Relaxed structures from a DFT study of the reaction SiH3CH3(g) + H* → SiH2CH3* + H2(g) (exchange with a surface group; the molecule's Si atom gives one of its own H atoms to the leaving group, and takes the surface's) at a surface Si atom on H-covered Si(110)

They can include metastable forms, forms that only their symmetry keeps from distorting, and reference structures, such as a clean host or a free molecule. Many lattices were held, and may come from another functional. Learned potentials proposed many of the starting structures, and made any amorphous part.

A slab (1 C, 30 H and 61 Si atoms), relaxed in r2SCAN+rVV10 with the first 24 atoms held:
92
Lattice="11.5311 0 0 0 10.8716 0 0 0 27.5" pbc="T T F"
H 0 0.499 6
H 3.844 0.499 6
H 7.687 0.499 6
H 1.922 3.578 6
H 5.766 3.578 6
H 9.609 3.578 6
H 0 5.934 6
H 3.844 5.934 6
H 7.687 5.934 6
H 1.922 9.014 6
H 5.766 9.014 6
H 9.609 9.014 6
Si 0 1.359 7.217
Si 3.844 1.359 7.217
Si 7.687 1.359 7.217
Si 1.922 2.718 7.217
Si 5.766 2.718 7.217
Si 9.609 2.718 7.217
Si 0 6.795 7.217
Si 3.844 6.795 7.217
Si 7.687 6.795 7.217
Si 1.922 8.154 7.217
Si 5.766 8.154 7.217
Si 9.609 8.154 7.217
Si 1.922 4.077 9.128
Si 5.766 4.08 9.123
Si 9.61 4.077 9.129
Si 0.001 5.435 9.129
Si 3.843 5.435 9.127
Si 7.688 5.435 9.127
Si 1.922 9.513 9.129
Si 5.765 9.514 9.127
Si 9.61 9.513 9.128
Si 0 10.87 9.128
Si 3.843 10.87 9.128
Si 7.689 10.869 9.127
Si 0.001 1.356 11.047
Si 3.844 1.357 11.045
Si 7.688 1.357 11.044
Si 1.922 2.715 11.044
Si 5.766 2.714 11.033
Si 9.61 2.715 11.045
Si 0.001 6.795 11.047
Si 3.844 6.796 11.045
Si 7.687 6.797 11.044
Si 1.923 8.155 11.049
Si 5.765 8.155 11.046
Si 9.61 8.153 11.045
Si 5.767 4.075 12.944
Si 3.844 0.006 12.971
Si 7.687 -0.001 12.965
Si 1.922 4.074 12.961
Si 9.61 4.075 12.963
Si 0.001 5.434 12.964
Si 3.845 5.431 12.959
Si 7.689 5.433 12.958
Si 1.925 9.513 12.97
Si 5.764 9.514 12.967
Si 9.609 9.512 12.963
Si 0 10.869 12.966
Si 3.845 1.378 14.883
Si 7.686 1.369 14.873
Si 11.529 1.368 14.873
Si 1.917 2.713 14.874
Si 5.769 2.714 14.851
Si 9.608 2.709 14.874
Si 0.003 6.802 14.874
Si 3.848 6.794 14.87
Si 7.689 6.8 14.868
Si 1.928 8.138 14.877
Si 5.767 8.14 14.872
Si 9.611 8.142 14.871
H 5.788 3.628 16.031
H -0.001 0.497 16.088
H 3.856 0.501 16.092
H 7.679 0.497 16.086
H 1.903 3.596 16.079
H 9.607 3.583 16.087
H -0.001 5.93 16.088
H 3.847 5.917 16.083
H 7.689 5.926 16.082
H 1.936 9.002 16.098
H 5.766 9.009 16.089
H 9.607 9.013 16.086
H 3.859 2.794 17.93
H 5.852 5.133 17.861
H 6.135 2.116 18.303
Si 5.041 2.983 18.811
C 5.558 4.777 18.852
H 4.735 5.406 19.202
H 6.406 4.923 19.527
H 4.678 2.519 20.176

A slab (1 C, 30 H and 61 Si atoms), relaxed in r2SCAN+rVV10 with the first 24 atoms held:
92
Lattice="11.5311 0 0 0 10.8716 0 0 0 27.5" pbc="T T F"
H 0 0.499 6
H 3.844 0.499 6
H 7.687 0.499 6
H 1.922 3.578 6
H 5.766 3.578 6
H 9.609 3.578 6
H 0 5.934 6
H 3.844 5.934 6
H 7.687 5.934 6
H 1.922 9.014 6
H 5.766 9.014 6
H 9.609 9.014 6
Si 0 1.359 7.217
Si 3.844 1.359 7.217
Si 7.687 1.359 7.217
Si 1.922 2.718 7.217
Si 5.766 2.718 7.217
Si 9.609 2.718 7.217
Si 0 6.795 7.217
Si 3.844 6.795 7.217
Si 7.687 6.795 7.217
Si 1.922 8.154 7.217
Si 5.766 8.154 7.217
Si 9.609 8.154 7.217
Si 3.845 0.002 9.128
Si 7.686 0.001 9.126
Si 1.922 4.076 9.127
Si 5.766 4.073 9.141
Si 9.608 4.079 9.125
Si 0 5.432 9.126
Si 3.845 5.431 9.122
Si 7.686 5.434 9.127
Si 1.923 9.515 9.126
Si 5.766 9.515 9.126
Si 9.608 9.513 9.129
Si -0.001 10.87 9.127
Si 3.845 1.364 11.045
Si 7.684 1.361 11.043
Si 11.526 1.363 11.04
Si 1.92 2.717 11.044
Si 9.604 2.72 11.04
Si 0.003 6.79 11.042
Si 3.846 6.793 11.032
Si 7.686 6.793 11.045
Si 1.922 8.15 11.039
Si 9.612 8.146 11.042
Si 5.765 8.151 11.04
Si 5.765 2.725 11.077
Si 3.841 5.438 12.949
Si 1.915 9.522 12.946
Si 7.691 10.857 12.947
Si 3.841 0 12.954
Si 11.527 0.004 12.955
Si 1.922 4.076 12.963
Si 5.768 4.087 13.016
Si 9.609 4.078 12.958
Si 0 5.435 12.963
Si 7.69 5.441 12.969
Si 5.762 9.511 12.957
Si 9.612 9.506 12.957
Si 7.684 1.354 14.844
Si 3.817 6.824 14.835
Si 0.002 1.369 14.865
Si 3.857 1.358 14.862
Si 1.933 2.7 14.868
Si 5.769 2.713 14.938
Si 9.606 2.702 14.857
Si 7.682 6.812 14.874
Si 11.526 6.808 14.868
Si 5.754 8.146 14.868
Si 9.606 8.15 14.875
Si 1.904 8.165 14.853
H 3.765 5.933 16.025
H 0.001 0.498 16.08
H 3.845 0.476 16.068
H 7.701 0.485 16.061
H 1.938 3.578 16.08
H 9.614 3.582 16.064
H 0.009 5.943 16.088
H 7.681 5.935 16.087
H 1.916 9.029 16.071
H 5.749 9.019 16.082
H 9.613 9.027 16.085
Si 6.034 3.352 17.192
H 7.475 3.659 17.401
H 5.262 5.664 17.694
H 5.779 2.034 17.845
H 3.926 4.513 17.869
C 4.996 4.661 18.033
H 2.461 1.872 18.334
H 3.017 1.614 18.758
H 5.187 4.606 19.109

A slab (1 C, 30 H and 61 Si atoms), relaxed in r2SCAN+rVV10 with the first 24 atoms held:
92
Lattice="11.5311 0 0 0 10.8716 0 0 0 27.5" pbc="T T F"
H 0 0.499 6
H 3.844 0.499 6
H 7.687 0.499 6
H 1.922 3.578 6
H 5.766 3.578 6
H 9.609 3.578 6
H 0 5.934 6
H 3.844 5.934 6
H 7.687 5.934 6
H 1.922 9.014 6
H 5.766 9.014 6
H 9.609 9.014 6
Si 0 1.359 7.217
Si 3.844 1.359 7.217
Si 7.687 1.359 7.217
Si 1.922 2.718 7.217
Si 5.766 2.718 7.217
Si 9.609 2.718 7.217
Si 0 6.795 7.217
Si 3.844 6.795 7.217
Si 7.687 6.795 7.217
Si 1.922 8.154 7.217
Si 5.766 8.154 7.217
Si 9.609 8.154 7.217
Si 1.921 4.077 9.127
Si 5.766 4.079 9.126
Si 9.609 4.077 9.129
Si 0 5.434 9.129
Si 3.843 5.434 9.126
Si 7.688 5.435 9.127
Si 1.922 9.513 9.128
Si 5.766 9.514 9.128
Si 9.609 9.513 9.128
Si 0 10.87 9.128
Si 3.843 10.87 9.129
Si 7.688 10.87 9.127
Si 3.843 1.358 11.047
Si 7.686 1.357 11.045
Si 11.529 1.357 11.045
Si 1.92 2.715 11.042
Si 5.765 2.716 11.04
Si 9.608 2.716 11.046
Si 0.001 6.795 11.046
Si 3.844 6.796 11.04
Si 7.687 6.797 11.044
Si 1.922 8.154 11.047
Si 5.765 8.155 11.047
Si 9.61 8.153 11.045
Si 3.842 0.005 12.973
Si 11.529 0 12.965
Si 1.92 4.075 12.958
Si 5.766 4.076 12.956
Si 9.609 4.075 12.964
Si -0.001 5.434 12.964
Si 3.842 5.432 12.952
Si 7.687 5.434 12.96
Si 1.922 9.515 12.966
Si 5.762 9.512 12.969
Si 9.609 9.511 12.963
Si 7.686 10.868 12.963
Si 0.001 1.369 14.872
Si 3.842 1.378 14.884
Si 7.687 1.365 14.869
Si 1.917 2.716 14.872
Si 5.769 2.711 14.864
Si 9.608 2.707 14.873
Si 3.836 6.798 14.858
Si 7.688 6.799 14.869
Si 11.529 6.802 14.873
Si 1.919 8.144 14.872
Si 5.762 8.135 14.875
Si 9.608 8.143 14.871
H 0.004 0.499 16.088
H 3.844 0.504 16.096
H 7.683 0.495 16.084
H 1.899 3.602 16.074
H 5.792 3.594 16.068
H 9.605 3.579 16.087
H 3.818 5.914 16.062
H 7.697 5.922 16.08
H 11.53 5.931 16.088
H 1.929 9.008 16.091
H 5.758 9.002 16.093
H 9.605 9.015 16.086
H 5.606 5.47 17.581
H 3.863 2.976 17.927
H 2.69 5.025 18.387
C 5.448 5.147 18.612
Si 3.854 4.191 18.782
H 6.306 4.537 18.908
H 5.434 6.038 19.245
H 3.656 3.759 20.188

A slab (1 C, 30 H and 61 Si atoms), relaxed in r2SCAN+rVV10 with the first 24 atoms held:
92
Lattice="11.5311 0 0 0 10.8716 0 0 0 27.5" pbc="T T F"
H 0 0.499 6
H 3.844 0.499 6
H 7.687 0.499 6
H 1.922 3.578 6
H 5.766 3.578 6
H 9.609 3.578 6
H 0 5.934 6
H 3.844 5.934 6
H 7.687 5.934 6
H 1.922 9.014 6
H 5.766 9.014 6
H 9.609 9.014 6
Si 0 1.359 7.217
Si 3.844 1.359 7.217
Si 7.687 1.359 7.217
Si 1.922 2.718 7.217
Si 5.766 2.718 7.217
Si 9.609 2.718 7.217
Si 0 6.795 7.217
Si 3.844 6.795 7.217
Si 7.687 6.795 7.217
Si 1.922 8.154 7.217
Si 5.766 8.154 7.217
Si 9.609 8.154 7.217
Si 7.684 -0.001 9.129
Si 1.918 4.079 9.123
Si 5.763 4.078 9.128
Si 9.606 4.077 9.129
Si 3.84 5.435 9.126
Si 7.684 5.435 9.128
Si 11.527 5.435 9.127
Si 1.918 9.513 9.127
Si 5.763 9.514 9.127
Si 9.605 9.513 9.128
Si 3.84 10.869 9.126
Si 11.527 10.87 9.127
Si 3.839 1.36 11.041
Si 7.683 1.36 11.046
Si 11.527 1.358 11.044
Si 1.917 2.716 11.034
Si 5.761 2.718 11.044
Si 9.606 2.717 11.046
Si 3.839 6.796 11.042
Si 7.681 6.795 11.046
Si 11.526 6.795 11.044
Si 1.917 8.153 11.045
Si 5.76 8.155 11.045
Si 9.604 8.153 11.045
Si 1.915 4.076 12.946
Si 3.836 0.004 12.961
Si 7.679 0.001 12.966
Si 5.757 4.074 12.964
Si 9.602 4.078 12.963
Si 3.837 5.434 12.958
Si 7.678 5.434 12.964
Si 11.524 5.434 12.961
Si 1.916 9.513 12.963
Si 5.757 9.515 12.964
Si 9.601 9.513 12.963
Si 11.525 10.87 12.963
Si 3.833 1.369 14.873
Si 7.676 1.37 14.875
Si 11.523 1.371 14.869
Si 1.913 2.712 14.852
Si 5.754 2.711 14.878
Si 9.6 2.71 14.872
Si 3.836 6.799 14.868
Si 7.678 6.805 14.871
Si 11.525 6.802 14.87
Si 1.915 8.142 14.871
Si 5.755 8.144 14.869
Si 9.602 8.143 14.87
H 1.906 3.618 16.04
H -0.001 0.502 16.087
H 3.823 0.483 16.076
H 7.679 0.499 16.09
H 5.755 3.588 16.088
H 9.605 3.582 16.087
H 3.837 5.924 16.078
H 7.678 5.935 16.087
H 11.525 5.929 16.085
H 1.914 9.014 16.085
H 5.752 9.014 16.085
H 9.604 9.015 16.084
H 3.667 2.469 17.959
H 0.621 2.763 18.04
H 2.955 4.752 18.21
Si 2.892 3.4 18.82
C 1.125 2.828 19.009
H 1.08 1.843 19.479
H 0.56 3.526 19.633
H 3.559 3.46 20.146

A slab (1 C, 30 H and 61 Si atoms), relaxed in r2SCAN+rVV10 with the first 24 atoms held:
92
Lattice="11.5311 0 0 0 10.8716 0 0 0 27.5" pbc="T T F"
H 0 0.499 6
H 3.844 0.499 6
H 7.687 0.499 6
H 1.922 3.578 6
H 5.766 3.578 6
H 9.609 3.578 6
H 0 5.934 6
H 3.844 5.934 6
H 7.687 5.934 6
H 1.922 9.014 6
H 5.766 9.014 6
H 9.609 9.014 6
Si 0 1.359 7.217
Si 3.844 1.359 7.217
Si 7.687 1.359 7.217
Si 1.922 2.718 7.217
Si 5.766 2.718 7.217
Si 9.609 2.718 7.217
Si 0 6.795 7.217
Si 3.844 6.795 7.217
Si 7.687 6.795 7.217
Si 1.922 8.154 7.217
Si 5.766 8.154 7.217
Si 9.609 8.154 7.217
Si 0 -0.001 9.129
Si 1.922 4.077 9.128
Si 5.766 4.08 9.124
Si 9.61 4.077 9.129
Si 0 5.435 9.129
Si 3.843 5.435 9.127
Si 7.689 5.436 9.128
Si 1.922 9.513 9.128
Si 5.766 9.514 9.127
Si 9.611 9.513 9.128
Si 3.843 10.87 9.128
Si 7.689 10.87 9.127
Si 0 1.358 11.047
Si 3.844 1.358 11.045
Si 7.688 1.358 11.043
Si 1.922 2.716 11.044
Si 5.766 2.715 11.035
Si 9.61 2.716 11.046
Si 0.001 6.795 11.047
Si 3.844 6.797 11.044
Si 7.688 6.797 11.045
Si 1.922 8.155 11.047
Si 5.765 8.155 11.045
Si 9.61 8.154 11.046
Si 5.767 4.077 12.946
Si 0.001 0.001 12.968
Si 3.843 0.005 12.97
Si 1.923 4.075 12.962
Si 9.61 4.076 12.965
Si 0.002 5.435 12.964
Si 3.844 5.434 12.959
Si 7.689 5.435 12.961
Si 1.923 9.514 12.967
Si 5.763 9.513 12.966
Si 9.611 9.513 12.966
Si 7.687 10.869 12.962
Si 0.002 1.372 14.876
Si 3.845 1.377 14.881
Si 7.686 1.369 14.867
Si 1.921 2.716 14.877
Si 5.768 2.716 14.853
Si 9.609 2.709 14.875
Si 0.002 6.803 14.873
Si 3.846 6.796 14.871
Si 7.686 6.8 14.871
Si 1.926 8.141 14.873
Si 5.765 8.141 14.872
Si 9.609 8.141 14.873
H 5.782 3.623 16.041
H 0.002 0.5 16.09
H 3.856 0.501 16.091
H 7.676 0.499 16.083
H 1.913 3.598 16.082
H 9.602 3.581 16.09
H 0.001 5.93 16.086
H 3.845 5.92 16.082
H 7.685 5.927 16.085
H 1.928 9.011 16.088
H 5.765 9.012 16.087
H 9.607 9.012 16.088
H 3.91 2.815 17.922
H 6.967 2.483 17.995
H 5.096 4.852 18.407
Si 4.859 3.46 18.867
C 6.461 2.506 18.963
H 6.283 1.474 19.276
H 7.142 2.965 19.686
H 4.209 3.515 20.201

A slab (1 C, 28 H and 61 Si atoms), relaxed in r2SCAN+rVV10 with the first 24 atoms held:
90
Lattice="11.5311 0 0 0 10.8716 0 0 0 27.5" pbc="T T F"
H 0 0.499 6
H 3.844 0.499 6
H 7.687 0.499 6
H 1.922 3.578 6
H 5.766 3.578 6
H 9.609 3.578 6
H 0 5.934 6
H 3.844 5.934 6
H 7.687 5.934 6
H 1.922 9.014 6
H 5.766 9.014 6
H 9.609 9.014 6
Si 0 1.359 7.217
Si 3.844 1.359 7.217
Si 7.687 1.359 7.217
Si 1.922 2.718 7.217
Si 5.766 2.718 7.217
Si 9.609 2.718 7.217
Si 0 6.795 7.217
Si 3.844 6.795 7.217
Si 7.687 6.795 7.217
Si 1.922 8.154 7.217
Si 5.766 8.154 7.217
Si 9.609 8.154 7.217
Si 3.845 0.002 9.128
Si 7.686 0 9.126
Si 1.922 4.077 9.126
Si 5.766 4.073 9.14
Si 9.607 4.078 9.125
Si 0 5.431 9.125
Si 3.845 5.431 9.122
Si 7.685 5.433 9.127
Si 1.923 9.515 9.126
Si 5.765 9.515 9.126
Si 9.607 9.513 9.128
Si 11.53 10.869 9.126
Si 3.846 1.363 11.045
Si 7.684 1.36 11.043
Si 11.527 1.363 11.037
Si 1.921 2.717 11.043
Si 9.605 2.719 11.039
Si 0.002 6.79 11.04
Si 3.845 6.792 11.032
Si 7.686 6.792 11.044
Si 1.922 8.149 11.038
Si 9.611 8.146 11.041
Si 5.765 8.151 11.04
Si 5.766 2.725 11.078
Si 3.841 5.436 12.949
Si 1.915 9.521 12.944
Si 7.691 10.857 12.947
Si 11.527 0.002 12.95
Si 1.921 4.075 12.962
Si 5.768 4.086 13.017
Si 9.61 4.076 12.958
Si 0 5.434 12.961
Si 7.691 5.439 12.969
Si 5.763 9.51 12.956
Si 9.612 9.506 12.955
Si 3.842 10.869 12.955
Si 7.681 1.352 14.845
Si 3.818 6.824 14.833
Si -0.001 1.364 14.86
Si 3.853 1.36 14.864
Si 1.927 2.699 14.865
Si 5.768 2.714 14.942
Si 9.606 2.698 14.857
Si 7.685 6.813 14.872
Si 11.528 6.806 14.866
Si 5.755 8.144 14.867
Si 9.609 8.15 14.872
Si 1.904 8.165 14.852
H 3.766 5.939 16.028
H 3.835 0.484 16.075
H 7.7 0.482 16.061
H 11.529 0.489 16.073
H 1.926 3.57 16.082
H 9.622 3.574 16.066
H 0.011 5.939 16.083
H 7.684 5.938 16.085
H 1.914 9.031 16.071
H 5.748 9.015 16.082
H 9.616 9.026 16.083
Si 6.038 3.365 17.191
H 7.475 3.691 17.389
H 5.24 5.667 17.699
H 5.799 2.05 17.855
H 3.919 4.499 17.867
C 4.986 4.66 18.034
H 5.176 4.601 19.111
